Relaxed structures from a DFT study of Si substituting for Co at the coincidence interface of Si-terminated CoSi2(111) with N-terminated WC-type TaN(0001)

They can include metastable forms and reference structures, such as a clean host or a free molecule. Learned potentials proposed many of the starting structures, and made any amorphous part.

A periodic cell (Co35N48Si70Ta36), relaxed in r2SCAN with the first 45 atoms held:
189
Lattice="9.3964 3.255 0 -7.5171 6.51 0 -0.7754 0.2275 25.0582" pbc="T T T"
Ta 1.243 6.477 20.294
Ta -1.62 7.061 20.345
Ta -4.402 7.584 20.32
Ta 0.317 9.251 20.282
Ta 0.34 1.654 20.4
Ta -2.516 2.176 20.389
Ta 5.021 3.206 20.403
Ta 2.19 3.766 20.399
Ta -0.641 4.386 20.411
Ta -3.502 4.877 20.402
Ta -6.312 5.417 20.385
Ta 4.037 5.917 20.4
N -1.221 1.073 21.616
N 5.325 4.849 21.649
N 1.466 8.096 21.562
N -2.223 3.815 21.657
N -5.101 4.271 21.656
N -0.349 6.086 21.668
N -5.903 7.038 21.727
N -1.121 8.677 21.718
N 3.455 2.626 21.77
N 0.604 3.313 21.799
N 2.375 5.402 21.755
N -3.159 6.54 21.75
Si 0.085 7.573 22.545
Si -4.241 7.507 22.83
Si 1.646 4.193 22.98
Si -0.588 0.895 23.198
Si -2.207 4.074 23.346
Si 5.314 4.475 23.313
Si 3.679 7.435 23.266
Co -2.213 6.383 23.612
Co -6.064 6.495 23.664
Co 6.92 2.899 23.793
Co 3.489 3.047 23.754
Co 1.75 6.306 23.801
Co -0.223 3.015 23.899
Co -4.011 3.235 24.411
Si -0.274 5.268 24.539
Si -4.089 5.486 24.519
Si 1.522 8.485 24.531
Si -2.158 1.924 24.7
Si 1.625 2.029 24.684
Si 3.479 5.184 24.723
Si -2.314 8.387 24.719
Si -1.396 6.037 0.997
Si -5.224 6.077 0.998
Si 2.33 6.059 1.036
Si 0.461 2.794 1.111
Si 4.198 2.799 1.099
Si 0.399 9.266 1.054
Si 6.041 5.949 1.464
Co -3.312 4.935 1.713
Co 0.444 4.973 1.798
Co 2.309 8.232 1.772
Co -1.423 1.66 1.901
Co 2.339 1.688 1.875
Co 4.14 4.929 1.946
Co -1.469 8.176 1.883
Si -1.414 3.881 2.647
Si -3.332 7.087 2.646
Si 0.444 7.13 2.614
Si 0.465 0.61 2.653
Si 6.061 3.809 2.715
Si 2.27 3.854 2.68
Si 4.155 7.159 2.651
Si -3.336 4.955 4.116
Si 0.422 4.96 4.143
Si 2.31 8.23 4.125
Si -1.459 1.683 4.21
Si 2.3 1.711 4.186
Si 4.153 4.963 4.235
Si -1.459 8.216 4.193
Co -1.463 3.858 4.937
Co -3.346 7.126 4.935
Co 0.453 7.14 4.902
Co 4.176 7.158 4.945
Co 0.431 0.616 4.96
Co 2.272 3.873 4.986
Co 6.033 3.885 5.001
Si -1.434 6.054 5.623
Si 2.297 6.05 5.748
Si 0.417 9.303 5.701
Si 0.416 2.777 5.765
Si 4.155 2.801 5.764
Si -5.222 6.059 5.753
Si 6.04 6.057 5.766
Si -1.42 3.829 7.224
Si 4.107 7.14 7.231
Si -3.351 7.218 7.213
Si 0.464 7.171 7.205
Si 0.417 0.62 7.261
Si 2.262 3.882 7.279
Si 6.008 3.91 7.287
Co -1.394 6.087 7.883
Co 0.393 9.335 7.994
Co -3.424 2.832 8.139
Co 0.416 2.762 8.13
Co 4.125 2.823 8.131
Co 2.278 6.044 8.099
Co -5.22 6.065 8.116
Si -3.248 5.048 8.342
Si -1.508 1.71 8.836
Si 0.387 4.95 8.836
Si -1.48 8.219 8.768
Si 2.24 8.223 8.825
Si 4.079 4.957 8.944
Si 2.278 1.732 8.956
Si -1.529 6.046 10.158
Si 0.324 9.27 10.23
Si 0.368 2.748 10.439
Si 4.117 2.822 10.411
Co -3.534 4.854 10.43
Si 5.927 5.839 10.388
Si 2.176 6.008 10.401
Si -5.428 6.147 10.368
Co -1.565 1.609 11.128
Co 0.201 4.956 11.132
Co -1.51 8.163 11.079
Co 2.142 8.249 11.131
Co 2.416 1.693 11.449
Co 4.033 5.013 11.481
Si -1.795 3.897 11.588
Si -3.32 6.797 11.601
Si 4.151 7.273 11.616
Si 0.234 0.567 11.975
Si 6.064 3.738 11.97
Si 0.301 7.161 11.968
Si 1.963 3.84 12.193
N -1.185 1.053 13.115
N 1.482 8.065 13.095
N -1.283 8.754 13.07
N 3.264 2.694 13.242
N 5.293 4.774 13.157
N 2.524 5.253 13.232
N -0.24 5.979 13.156
N -6.051 7.106 13.2
N -2.166 3.824 13.264
N -5.017 4.305 13.281
N -3.168 6.485 13.272
N 0.689 3.298 13.359
Ta -2.505 2.157 14.496
Ta 4.951 3.201 14.53
Ta -0.62 4.362 14.546
Ta -3.46 4.863 14.535
Ta -6.294 5.399 14.5
Ta 4.074 5.91 14.524
Ta 1.29 6.48 14.529
Ta -1.58 7.055 14.489
Ta -4.435 7.581 14.526
Ta 0.294 9.209 14.476
Ta 0.281 1.662 14.581
Ta 2.187 3.775 14.705
N -1.281 1.084 16.002
N -2.204 3.784 16.006
N -5.033 4.32 15.998
N 5.312 4.859 16.005
N -0.321 5.968 16.001
N -3.146 6.497 15.994
N -5.981 7.043 16.014
N 1.555 8.129 15.981
N -1.27 8.665 15.984
N 3.437 2.676 16.061
N 0.599 3.255 16.084
N 2.515 5.421 16.059
Ta -6.281 5.412 17.436
Ta 1.238 6.504 17.433
Ta -1.585 7.043 17.425
Ta -4.404 7.572 17.448
Ta 0.296 9.218 17.411
Ta 0.29 1.622 17.473
Ta -2.524 2.166 17.451
Ta 5.003 3.243 17.457
Ta 2.18 3.786 17.508
Ta -0.653 4.338 17.471
Ta -3.467 4.868 17.454
Ta 4.065 5.956 17.466
N 1.552 8.133 18.838
N -1.261 1.1 18.877
N 3.446 2.7 18.904
N 0.607 3.264 18.924
N -2.216 3.804 18.915
N -5.045 4.327 18.905
N 5.315 4.862 18.911
N 2.496 5.407 18.893
N -0.341 5.973 18.868
N -3.155 6.491 18.878
N -5.978 7.038 18.892
N -1.265 8.67 18.861

A periodic cell (Co34N48Si71Ta36), relaxed in r2SCAN with the first 45 atoms held:
189
Lattice="9.3964 3.255 0 -7.5171 6.51 0 -0.7754 0.2275 25.0582" pbc="T T T"
Ta 1.243 6.477 20.294
Ta -1.62 7.061 20.345
Ta -4.402 7.584 20.32
Ta 0.317 9.251 20.282
Ta 0.34 1.654 20.4
Ta -2.516 2.176 20.389
Ta 5.021 3.206 20.403
Ta 2.19 3.766 20.399
Ta -0.641 4.386 20.411
Ta -3.502 4.877 20.402
Ta -6.312 5.417 20.385
Ta 4.037 5.917 20.4
N -1.221 1.073 21.616
N 5.325 4.849 21.649
N 1.466 8.096 21.562
N -2.223 3.815 21.657
N -5.101 4.271 21.656
N -0.349 6.086 21.668
N -5.903 7.038 21.727
N -1.121 8.677 21.718
N 3.455 2.626 21.77
N 0.604 3.313 21.799
N 2.375 5.402 21.755
N -3.159 6.54 21.75
Si 0.085 7.573 22.545
Si -4.241 7.507 22.83
Si 1.646 4.193 22.98
Si -0.588 0.895 23.198
Si -2.207 4.074 23.346
Si 5.314 4.475 23.313
Si 3.679 7.435 23.266
Co -2.213 6.383 23.612
Co -6.064 6.495 23.664
Co 6.92 2.899 23.793
Co 3.489 3.047 23.754
Co 1.75 6.306 23.801
Co -0.223 3.015 23.899
Co -4.011 3.235 24.411
Si -0.274 5.268 24.539
Si -4.089 5.486 24.519
Si 1.522 8.485 24.531
Si -2.158 1.924 24.7
Si 1.625 2.029 24.684
Si 3.479 5.184 24.723
Si -2.314 8.387 24.719
Si -1.396 6.022 0.985
Si 2.328 6.042 1.032
Si -5.224 6.061 0.991
Si 0.398 9.249 1.048
Si 0.457 2.773 1.106
Si 4.193 2.784 1.093
Si 6.042 5.923 1.456
Co -3.309 4.91 1.696
Co 0.442 4.953 1.781
Co 2.312 8.216 1.764
Co -1.424 1.634 1.892
Co 2.333 1.667 1.863
Co 4.139 4.911 1.935
Co -1.475 8.158 1.868
Si 0.461 0.586 2.649
Si -1.413 3.854 2.623
Si -3.338 7.062 2.621
Si 0.442 7.112 2.578
Si 4.156 7.138 2.628
Si 2.269 3.832 2.661
Si 6.058 3.784 2.7
Si -3.332 4.914 4.079
Si 0.42 4.916 4.111
Si 2.315 8.2 4.11
Si -1.469 1.63 4.185
Si 2.287 1.666 4.159
Si 4.142 4.915 4.213
Si -1.478 8.18 4.164
Co -1.463 3.801 4.91
Co -3.369 7.08 4.908
Co 0.446 7.105 4.852
Co 4.195 7.12 4.919
Co 0.423 0.586 4.969
Co 2.258 3.817 4.965
Co 6.018 3.836 4.985
Si -1.444 6.012 5.525
Si 4.141 2.746 5.735
Si -5.236 6.008 5.736
Si 2.301 6.017 5.655
Si 6.039 5.999 5.73
Si 0.404 9.26 5.672
Si 0.409 2.732 5.761
Si 0.45 7.135 7.134
Si -1.453 3.776 7.168
Si 2.268 3.801 7.234
Si 4.138 7.076 7.193
Si -3.411 7.152 7.177
Si 0.405 0.57 7.251
Si 5.978 3.828 7.257
Co -1.453 6.042 7.759
Co 2.312 5.994 7.957
Co 0.379 9.27 7.978
Co 4.1 2.74 8.117
Co -5.265 5.986 8.136
Co 0.384 2.728 8.227
Co 6.007 5.999 8.157
Si -3.276 4.982 8.315
Si 0.393 4.997 8.476
Si -1.514 1.614 8.711
Si -1.519 8.14 8.71
Si 2.21 8.106 8.793
Si 2.284 1.624 8.907
Si 4.076 4.876 8.87
Si -1.569 5.929 10.02
Si 0.27 9.126 10.191
Si 2.158 5.861 10.25
Si 4.046 2.679 10.411
Co -3.563 4.811 10.421
Si 5.838 5.838 10.39
Si -5.516 6.021 10.389
Si 0.469 2.404 10.485
Co 0.247 4.594 10.598
Co -1.513 8.01 11.015
Co 1.956 7.984 11.127
Si -1.578 1.507 11.338
Co 4.009 4.962 11.349
Co 2.349 1.516 11.519
Si -1.79 3.95 11.566
Si -3.319 6.71 11.598
Si 4.089 7.201 11.639
Si 0.138 6.54 11.659
Si 5.763 3.54 11.968
Si 1.89 3.843 12.17
Si -7.355 6.518 12.332
N -1.151 1.042 13.06
N -1.312 8.74 13.109
N 3.237 2.705 13.226
N -2.14 3.811 13.244
N 5.305 4.767 13.163
N 2.47 5.273 13.212
N -6.007 7.078 13.218
N 1.614 8.215 13.168
N -5.03 4.31 13.288
N -0.286 6.037 13.255
N -3.158 6.48 13.281
N 0.665 3.312 13.359
Ta -2.515 2.16 14.502
Ta 4.941 3.21 14.546
Ta -3.453 4.859 14.537
Ta 4.065 5.911 14.519
Ta 1.285 6.535 14.512
Ta -1.584 7.073 14.513
Ta -4.431 7.589 14.539
Ta 0.28 9.22 14.508
Ta 0.299 1.676 14.589
Ta -0.62 4.371 14.557
Ta -6.247 5.405 14.586
Ta 2.178 3.786 14.693
N -1.277 1.09 16.01
N -2.204 3.785 16.009
N -5.018 4.312 16.022
N 5.311 4.866 16.008
N 2.511 5.435 16.047
N -0.315 5.982 16.004
N -3.148 6.499 16.004
N -5.974 7.059 16.04
N 1.556 8.141 16.004
N -1.272 8.68 15.995
N 3.43 2.685 16.065
N 0.601 3.26 16.083
Ta 1.239 6.51 17.434
Ta -1.585 7.047 17.433
Ta 0.296 9.226 17.423
Ta 0.291 1.629 17.48
Ta -2.523 2.17 17.456
Ta 5 3.249 17.464
Ta 2.179 3.794 17.505
Ta -0.651 4.343 17.475
Ta -3.462 4.87 17.46
Ta -6.277 5.418 17.459
Ta 4.065 5.958 17.468
Ta -4.402 7.58 17.456
N 1.551 8.134 18.845
N -1.26 1.104 18.882
N 3.444 2.704 18.906
N 0.607 3.268 18.927
N -2.214 3.806 18.918
N -5.041 4.326 18.911
N 5.315 4.865 18.913
N 2.495 5.409 18.894
N -0.34 5.976 18.87
N -3.154 6.493 18.882
N -5.977 7.043 18.899
N -1.266 8.673 18.866

A periodic cell (Co34N48Si71Ta36), relaxed in r2SCAN with the first 45 atoms held:
189
Lattice="9.3964 3.255 0 -7.5171 6.51 0 -0.7754 0.2275 25.0582" pbc="T T T"
Ta 1.243 6.477 20.294
Ta -1.62 7.061 20.345
Ta -4.402 7.584 20.32
Ta 0.317 9.251 20.282
Ta 0.34 1.654 20.4
Ta -2.516 2.176 20.389
Ta 5.021 3.206 20.403
Ta 2.19 3.766 20.399
Ta -0.641 4.386 20.411
Ta -3.502 4.877 20.402
Ta -6.312 5.417 20.385
Ta 4.037 5.917 20.4
N -1.221 1.073 21.616
N 5.325 4.849 21.649
N 1.466 8.096 21.562
N -2.223 3.815 21.657
N -5.101 4.271 21.656
N -0.349 6.086 21.668
N -5.903 7.038 21.727
N -1.121 8.677 21.718
N 3.455 2.626 21.77
N 0.604 3.313 21.799
N 2.375 5.402 21.755
N -3.159 6.54 21.75
Si 0.085 7.573 22.545
Si -4.241 7.507 22.83
Si 1.646 4.193 22.98
Si -0.588 0.895 23.198
Si -2.207 4.074 23.346
Si 5.314 4.475 23.313
Si 3.679 7.435 23.266
Co -2.213 6.383 23.612
Co -6.064 6.495 23.664
Co 6.92 2.899 23.793
Co 3.489 3.047 23.754
Co 1.75 6.306 23.801
Co -0.223 3.015 23.899
Co -4.011 3.235 24.411
Si -0.274 5.268 24.539
Si -4.089 5.486 24.519
Si 1.522 8.485 24.531
Si -2.158 1.924 24.7
Si 1.625 2.029 24.684
Si 3.479 5.184 24.723
Si -2.314 8.387 24.719
Si -1.391 6.017 0.982
Si 2.335 6.037 1.032
Si -5.217 6.057 0.989
Si 0.403 9.244 1.049
Si 0.468 2.767 1.107
Si 4.199 2.781 1.09
Si 6.053 5.916 1.454
Co -3.303 4.901 1.7
Co 0.449 4.947 1.78
Co 2.32 8.211 1.763
Co -1.414 1.632 1.895
Co 2.346 1.662 1.868
Co 4.149 4.907 1.934
Co -1.471 8.149 1.868
Si 0.473 0.582 2.641
Si -1.402 3.851 2.626
Si -3.329 7.054 2.63
Si 0.45 7.105 2.577
Si 4.164 7.133 2.627
Si 2.279 3.828 2.657
Si 6.068 3.775 2.689
Si -3.314 4.902 4.087
Si 0.439 4.909 4.114
Si 2.326 8.197 4.112
Si -1.46 1.634 4.192
Si 2.311 1.655 4.166
Si 4.168 4.907 4.212
Si -1.464 8.158 4.164
Co 0.46 7.091 4.848
Co 0.431 0.593 4.947
Co -1.44 3.807 4.917
Co -3.348 7.055 4.923
Co 4.208 7.112 4.918
Co 2.285 3.812 4.955
Co 6.04 3.811 4.965
Si -1.424 6.002 5.56
Si 2.318 6.009 5.645
Si 4.166 2.723 5.731
Si -5.234 6.004 5.731
Si 6.065 5.986 5.705
Si 0.43 9.248 5.657
Si 0.428 2.736 5.771
Si 0.445 7.106 7.125
Si 0.404 0.593 7.24
Si -1.454 3.759 7.2
Si 2.31 3.787 7.228
Si 6.024 3.793 7.24
Si -3.413 7.112 7.207
Si 4.183 7.073 7.206
Co -1.474 6.017 7.816
Co 2.344 5.988 7.937
Co 0.414 9.234 7.944
Co 4.136 2.716 8.09
Co 6.064 5.938 8.061
Co -5.292 6.016 8.099
Co 0.425 2.756 8.203
Si -3.332 4.926 8.431
Si 0.427 4.989 8.451
Si -1.479 8.147 8.722
Si -1.445 1.575 8.816
Si 4.143 4.875 8.832
Si 2.23 8.088 8.787
Si 2.311 1.64 8.924
Si -1.421 5.942 10.046
Si 2.227 5.819 10.225
Si 0.332 9.141 10.166
Si 6.081 5.628 10.306
Si 4.159 2.677 10.384
Si -5.541 6.001 10.366
Si 0.451 2.335 10.476
Co 0.324 4.567 10.58
Si -3.442 4.728 10.704
Co -1.414 7.988 11.035
Co 1.995 7.939 11.144
Co -1.499 1.38 11.184
Co 4.162 4.901 11.219
Co 2.392 1.502 11.454
Si -1.485 3.624 11.665
Si 0.235 6.504 11.7
Si -3.23 6.877 11.661
Si 3.974 7.067 11.697
Si 6.006 3.635 11.974
Si 1.944 3.822 12.185
Si -7.457 6.608 12.28
N 5.29 4.777 13.145
N 1.608 8.249 13.147
N -1.288 8.752 13.091
N -1.21 1.054 13.162
N 3.231 2.732 13.201
N -2.137 3.804 13.248
N -6.051 7.09 13.179
N -5.016 4.299 13.277
N 2.44 5.283 13.256
N -0.282 6.026 13.273
N -3.148 6.49 13.303
N 0.653 3.307 13.351
Ta -2.522 2.152 14.505
Ta 4.932 3.21 14.521
Ta -3.45 4.859 14.539
Ta 4.064 5.91 14.527
Ta 1.286 6.544 14.52
Ta -1.58 7.076 14.521
Ta -4.447 7.589 14.522
Ta 0.279 9.218 14.515
Ta 0.289 1.673 14.587
Ta -0.624 4.377 14.567
Ta -6.249 5.415 14.562
Ta 2.166 3.789 14.7
N -1.281 1.091 16.014
N -2.207 3.787 16.014
N -5.021 4.316 16.015
N 5.304 4.863 16.007
N -0.317 5.985 16.009
N -3.152 6.503 16.002
N -5.975 7.057 16.031
N 1.561 8.144 16.006
N -1.28 8.682 15.998
N 3.426 2.686 16.057
N 0.596 3.262 16.09
N 2.505 5.435 16.054
Ta 1.239 6.512 17.438
Ta -1.588 7.05 17.435
Ta 0.295 9.226 17.425
Ta 0.289 1.629 17.48
Ta -2.526 2.171 17.456
Ta 4.997 3.249 17.458
Ta 2.177 3.794 17.507
Ta -0.654 4.344 17.478
Ta -3.465 4.872 17.46
Ta -6.278 5.419 17.453
Ta 4.063 5.959 17.468
Ta -4.404 7.581 17.451
N 1.551 8.135 18.845
N -1.262 1.104 18.883
N 3.443 2.704 18.905
N 0.606 3.268 18.928
N -2.216 3.806 18.919
N -5.043 4.327 18.91
N 5.313 4.865 18.912
N 2.495 5.41 18.895
N -0.341 5.977 18.871
N -3.156 6.494 18.881
N -5.977 7.043 18.897
N -1.268 8.675 18.865

A slab (Co34N48Si71Ta36), relaxed in r2SCAN with the first 45 atoms held:
189
Lattice="9.3964 3.255 0 -7.5171 6.51 0 0 0 36.38" pbc="T T F"
Ta 7.834 2.741 13.385
Ta 1.243 6.477 13.397
Ta -1.62 7.061 13.447
Ta -4.402 7.584 13.423
Ta 0.34 1.654 13.502
Ta 5.021 3.206 13.506
Ta 2.19 3.766 13.502
Ta -0.641 4.386 13.514
Ta -3.502 4.877 13.504
Ta 6.88 5.431 13.491
Ta 4.037 5.917 13.502
Ta 3.084 8.672 13.487
N -1.221 1.073 14.719
N 1.466 8.096 14.665
N -2.223 3.815 14.759
N 5.325 4.849 14.752
N -0.349 6.086 14.77
N -5.903 7.038 14.83
N 4.295 7.526 14.759
N -1.121 8.677 14.821
N 3.455 2.626 14.873
N 0.604 3.313 14.901
N 2.375 5.402 14.858
N -3.159 6.54 14.853
Si 0.085 7.573 15.648
Si -4.241 7.507 15.932
Si 1.646 4.193 16.083
Si -0.588 0.895 16.301
Si -2.207 4.074 16.448
Si 5.314 4.475 16.415
Si 3.679 7.435 16.369
Co -2.213 6.383 16.715
Co -6.064 6.495 16.767
Co 6.92 2.899 16.895
Co 3.489 3.047 16.857
Co 1.75 6.306 16.904
Co -0.223 3.015 17.001
Co 5.385 6.49 17.513
Si -0.274 5.268 17.642
Si -4.089 5.486 17.621
Si 1.522 8.485 17.634
Si -2.158 1.924 17.802
Si 5.203 1.877 17.822
Si 1.625 2.029 17.787
Si 3.479 5.184 17.825
Si 1.859 2.171 5.445
N 1.572 0.677 6.371
N 3.296 2.664 6.372
N 0.712 3.164 6.376
N -1.26 1.093 6.528
N 6.194 2.161 6.49
N -2.167 3.774 6.513
N -5.03 4.386 6.508
N 5.264 4.857 6.511
N 2.488 5.407 6.529
N -0.301 5.924 6.493
N -3.162 6.513 6.527
N 1.564 8.184 6.487
Ta 7.78 2.702 7.548
Ta 1.244 6.537 7.549
Ta 4.938 3.231 7.58
Ta -0.598 4.298 7.585
Ta -3.442 4.858 7.575
Ta 6.845 5.412 7.577
Ta -6.274 5.477 7.574
Ta 4.06 5.992 7.577
Ta -1.563 7.025 7.551
Ta 0.247 1.61 7.675
Ta 2.186 3.844 7.676
Ta -4.367 7.556 7.669
N 6.242 2.17 9.124
N 3.435 2.71 9.14
N 0.604 3.258 9.146
N -2.211 3.795 9.149
N 5.308 4.877 9.147
N -0.336 5.957 9.127
N -5.973 7.043 9.136
N 4.366 7.587 9.145
N 1.553 8.132 9.119
N 8.119 4.347 9.155
N 2.496 5.422 9.156
N -3.15 6.494 9.153
Ta 7.814 2.712 10.534
Ta 1.235 6.503 10.537
Ta -1.585 7.046 10.546
Ta 0.296 1.63 10.579
Ta 4.999 3.253 10.563
Ta 2.178 3.791 10.58
Ta -0.65 4.339 10.571
Ta -3.468 4.872 10.574
Ta 6.871 5.427 10.575
Ta 4.057 5.959 10.575
Ta -4.404 7.587 10.563
Ta 3.114 8.67 10.553
N 1.55 8.131 11.95
N 1.539 0.533 12.002
N -1.257 1.104 11.99
N 6.249 2.165 11.973
N 3.441 2.708 12.007
N 0.611 3.268 12.025
N -2.213 3.807 12.027
N 5.311 4.866 12.022
N 2.491 5.403 11.996
N -0.341 5.971 11.976
N -3.156 6.494 11.992
N 4.35 7.583 12.017
Si 7.144 2.967 19.211
Si -5.998 6.286 19.153
Si -2.17 6.25 19.151
Si 1.558 6.267 19.194
Si -0.306 3.003 19.267
Si 3.427 3.01 19.25
Si 5.276 6.143 19.615
Co -4.085 5.128 19.863
Co 1.536 8.435 19.931
Co 1.573 1.892 20.028
Co 5.275 1.871 20.039
Co -0.327 5.183 19.954
Co 3.375 5.133 20.096
Co 7.211 5.124 20.058
Si -0.299 0.809 20.791
Si -2.177 4.088 20.786
Si 1.503 4.058 20.811
Si -4.099 7.281 20.787
Si -0.329 7.333 20.773
Si 3.386 7.358 20.786
Si 5.299 4.007 20.854
Si 1.546 1.891 22.331
Si 5.299 1.879 22.345
Si -4.088 5.144 22.261
Si -0.333 5.161 22.297
Si 1.54 8.412 22.284
Si 3.408 5.144 22.381
Si 7.178 5.136 22.363
Co -0.335 0.801 23.082
Co -2.213 4.067 23.073
Co 1.525 4.059 23.101
Co 5.288 4.052 23.127
Co -4.098 7.293 23.074
Co -0.324 7.322 23.066
Co 3.426 7.34 23.074
Si -2.207 6.23 23.836
Si 1.548 6.24 23.844
Si 5.3 6.239 23.843
Si -0.348 2.972 23.86
Si 3.407 2.958 23.865
Si 7.181 2.971 23.854
Si -5.977 6.232 23.858
Si -0.349 0.803 25.373
Si 5.284 4.045 25.417
Si -2.202 4.05 25.388
Si 1.546 4.064 25.384
Si -4.092 7.302 25.37
Si -0.333 7.314 25.375
Si 3.421 7.33 25.387
Co -2.214 6.228 26.139
Co 1.544 6.228 26.145
Co 5.302 6.228 26.141
Co 3.397 2.947 26.179
Co -0.314 2.963 26.174
Co 7.183 2.97 26.154
Co -5.983 6.251 26.169
Si 1.539 1.881 26.941
Si 5.311 1.884 26.923
Si -4.097 5.133 26.911
Si -0.341 5.148 26.918
Si 3.43 5.141 26.918
Si 7.175 5.148 26.919
Si 1.541 8.387 26.924
Si 7.169 2.966 28.444
Si -2.204 6.218 28.436
Si 1.546 6.239 28.439
Si 5.302 6.226 28.446
Si 3.39 2.937 28.459
Si -0.294 2.964 28.456
Si -5.99 6.277 28.457
Co -2.167 1.931 29.213
Co 5.276 1.9 29.219
Co -0.338 5.114 29.213
Co 3.438 5.078 29.212
Co -4.157 5.16 29.203
Co 1.57 8.409 29.217
Si -2.275 4.104 29.845
Si 5.37 4.085 29.849
Si 3.415 7.239 29.845
Si -0.447 0.739 29.877
Si 1.545 4.182 29.871
Si -3.991 7.245 29.867
Si -0.337 7.311 29.857

A slab (Co34N48Si71Ta36), relaxed in r2SCAN with the first 45 atoms held:
189
Lattice="9.3964 3.255 0 -7.5171 6.51 0 0 0 36.38" pbc="T T F"
Ta 7.834 2.741 13.385
Ta 1.243 6.477 13.397
Ta -1.62 7.061 13.447
Ta -4.402 7.584 13.423
Ta 0.34 1.654 13.502
Ta 5.021 3.206 13.506
Ta 2.19 3.766 13.502
Ta -0.641 4.386 13.514
Ta -3.502 4.877 13.504
Ta 6.88 5.431 13.491
Ta 4.037 5.917 13.502
Ta 3.084 8.672 13.487
N -1.221 1.073 14.719
N 1.466 8.096 14.665
N -2.223 3.815 14.759
N 5.325 4.849 14.752
N -0.349 6.086 14.77
N -5.903 7.038 14.83
N 4.295 7.526 14.759
N -1.121 8.677 14.821
N 3.455 2.626 14.873
N 0.604 3.313 14.901
N 2.375 5.402 14.858
N -3.159 6.54 14.853
Si 0.085 7.573 15.648
Si -4.241 7.507 15.932
Si 1.646 4.193 16.083
Si -0.588 0.895 16.301
Si -2.207 4.074 16.448
Si 5.314 4.475 16.415
Si 3.679 7.435 16.369
Co -2.213 6.383 16.715
Co -6.064 6.495 16.767
Co 6.92 2.899 16.895
Co 3.489 3.047 16.857
Co 1.75 6.306 16.904
Co -0.223 3.015 17.001
Co 5.385 6.49 17.513
Si -0.274 5.268 17.642
Si -4.089 5.486 17.621
Si 1.522 8.485 17.634
Si -2.158 1.924 17.802
Si 5.203 1.877 17.822
Si 1.625 2.029 17.787
Si 3.479 5.184 17.825
N 1.542 0.548 6.512
N 6.242 2.172 6.504
N 3.427 2.716 6.515
N 0.609 3.262 6.521
N -2.211 3.803 6.524
N 8.124 4.349 6.513
N 5.307 4.887 6.523
N 2.492 5.427 6.514
N -0.333 5.969 6.507
N -3.156 6.51 6.512
N 4.364 7.598 6.519
N 1.545 8.142 6.5
Ta 3.112 1.078 7.578
Ta 0.295 1.626 7.586
Ta 7.812 2.709 7.564
Ta 4.995 3.249 7.584
Ta 2.178 3.792 7.587
Ta -0.644 4.336 7.591
Ta -3.465 4.875 7.592
Ta 6.874 5.423 7.594
Ta 4.058 5.961 7.593
Ta 1.237 6.503 7.567
Ta -1.587 7.045 7.571
Ta 3.113 8.674 7.578
N 1.546 0.539 9.144
N 6.243 2.166 9.133
N 3.429 2.708 9.148
N 8.127 4.347 9.144
N 2.493 5.413 9.145
N -0.334 5.957 9.137
N -3.154 6.499 9.143
N 1.551 8.132 9.128
N 0.609 3.253 9.154
N -2.212 3.794 9.157
N 5.308 4.878 9.156
N 4.368 7.585 9.152
Ta 7.815 2.714 10.536
Ta 1.236 6.502 10.54
Ta -1.587 7.046 10.549
Ta 3.113 1.078 10.553
Ta 0.297 1.63 10.57
Ta 4.996 3.251 10.568
Ta 2.177 3.79 10.571
Ta -0.647 4.336 10.576
Ta -3.468 4.873 10.576
Ta 6.873 5.427 10.578
Ta 4.056 5.958 10.577
Ta 3.114 8.674 10.558
N 1.54 0.534 12.001
N -1.255 1.105 11.99
N 6.249 2.165 11.976
N 3.439 2.707 12.006
N 0.612 3.267 12.024
N -2.214 3.808 12.03
N 5.311 4.867 12.024
N 2.49 5.401 11.996
N -0.342 5.971 11.979
N -3.158 6.495 11.992
N 4.35 7.582 12.02
N 1.55 8.13 11.952
Si 7.146 2.967 19.212
Si -5.998 6.285 19.156
Si -2.169 6.251 19.151
Si 1.558 6.265 19.195
Si -0.307 3.004 19.27
Si 3.429 3.01 19.255
Si 5.277 6.145 19.614
Co -4.083 5.128 19.861
Co 1.537 8.434 19.93
Co 1.573 1.892 20.027
Co 5.278 1.872 20.039
Co -0.328 5.185 19.952
Co 3.377 5.134 20.097
Co 7.211 5.124 20.058
Si -0.299 0.809 20.785
Si -2.177 4.089 20.785
Si 1.503 4.061 20.804
Si -4.098 7.281 20.781
Si -0.328 7.334 20.772
Si 3.388 7.359 20.785
Si 5.3 4.009 20.854
Si 1.548 1.892 22.333
Si 5.3 1.882 22.346
Si -4.086 5.145 22.259
Si -0.331 5.162 22.296
Si 1.542 8.415 22.283
Si 3.411 5.148 22.381
Si 7.178 5.138 22.364
Co -0.333 0.803 23.076
Co -2.21 4.069 23.073
Co 1.527 4.061 23.093
Co 5.288 4.053 23.127
Co -4.096 7.294 23.068
Co -0.322 7.324 23.068
Co 3.427 7.345 23.074
Si -2.205 6.233 23.84
Si 1.55 6.241 23.849
Si -0.345 2.975 23.869
Si 3.409 2.961 23.873
Si 7.184 2.974 23.857
Si -5.976 6.235 23.868
Si 5.302 6.242 23.851
Si -0.346 0.806 25.366
Si -2.201 4.054 25.387
Si 1.544 4.071 25.377
Si 5.288 4.053 25.417
Si -4.086 7.308 25.364
Si -0.331 7.319 25.374
Si 3.425 7.336 25.388
Co -2.215 6.236 26.142
Co 1.546 6.228 26.149
Co 5.303 6.234 26.146
Co -0.312 2.962 26.183
Co 3.395 2.955 26.188
Co 7.191 2.977 26.155
Co -5.975 6.263 26.182
Si 1.541 1.89 26.922
Si 5.312 1.889 26.929
Si -4.088 5.139 26.927
Si 7.17 5.147 26.933
Si -0.336 5.155 26.926
Si 3.428 5.155 26.931
Si 1.54 8.394 26.93
Si -0.379 3.014 28.441
Si 3.477 2.995 28.445
Si 7.174 2.969 28.434
Si -5.983 6.178 28.442
Si -2.2 6.227 28.427
Si 1.546 6.245 28.431
Si 5.304 6.233 28.454
Co -2.183 1.917 29.236
Co 5.299 1.906 29.232
Co -0.343 5.136 29.229
Co 3.431 5.109 29.234
Co -4.127 5.164 29.229
Co 1.561 8.4 29.233
Si 1.543 1.892 29.652
Si -2.261 4.095 29.857
Si 5.353 4.089 29.859
Si -0.334 7.317 29.864
Si 3.424 7.263 29.857
Si -0.506 0.701 30.01
Si 1.539 4.264 30.006
Si -3.916 7.224 30.005
